Orthorhombic Ba6ZrSe5O3 from first principles

Ba6ZrSe5O3 was modelled from Ba6ZrS8 (Fm-3m; itself a constructed crystal) by replacing 62.5% of the S by Se in an ordered pattern, then replacing S by O.

How was it computed?
r2SCAN: meta-GGA DFT (our DFT code), gave the structure
HSE06: hybrid DFT (VASP), at the r2SCAN geometry
PBEsol: plane-wave DFT (our DFT code), relaxed for itself

Computing times, on virtual CPUs of a shared AMD EPYC server
Method | k-points | One run
r2SCAN (our DFT code) | 4×4×4 | 2.8 min on 1 CPU
PBEsol (our DFT code) | 4×4×4 | 86 s on 1 CPU
r2SCAN+D3(BJ)-ATM (our DFT code) | 4×4×4 | 84 s on 1 CPU
HSE06 (VASP) | 2×2×2 | not given
One run is the wall time to compute the 15-atom cell from scratch, at fixed geometry with those k-points, plus any analysis of its bands, orbitals and charges, which differs between methods. Semilocal runs correct the energies, forces and stresses of HSE06 (VASP) for a coarse k-mesh, and a single run's time leaves them out.

An atom moved by 1.6 Å as the cell relaxed, so its bonds may not be those that it was built with. The cell's proportions changed by 31% as it relaxed. A machine-learned potential finds that this structure, once disturbed, distorts and gains at least 71 meV per atom. The HSE06 k-mesh is coarse, which can put its gap about 0.05 eV off.

Where are the atoms?
The crystal is orthorhombic (Fmm2). Its primitive cell in POSCAR format:
Ba6ZrSe5O3
1.0
0 5.2897 6.9716
6.2008 0 6.9716
6.2008 5.2897 0
Se O Zr Ba
5 3 1 6
Direct
0.2467 0.2467 0.2533
0.7467 0.7467 0.7533
0.2517 0.6768 0.3232
0.6768 0.2517 0.7483
0.1741 0.1741 0.8259
0.8056 0.1406 0.1945
0.1406 0.8056 0.8594
0.8211 0.8211 0.1789
0.9605 0.9605 0.0395
0.5229 0.9268 0.0732
0.5242 0.1626 0.4758
0.9268 0.5229 0.4771
0.1626 0.5242 0.8374
0.52 0.52 0.98
0.02 0.02 0.48

What does the calculation predict?
Method | Band gap (eV) | Formation energy (eV/atom) | Volume per atom (Å³) | Harmonic-mean electron mass (m_e)
r2SCAN | 2.27 | −2.451 | 30.49 | 0.501
HSE06 | 2.81 | n/a | n/a | 0.424
PBEsol | 1.91 | −2.201 | 29.27 | 0.400

In r2SCAN the gap is direct; the valence edge is mainly Se p.

What is known of its stability?
At 0 K, r2SCAN finds it unstable, with imaginary vibration at the zone centre (down to 72i cm⁻¹).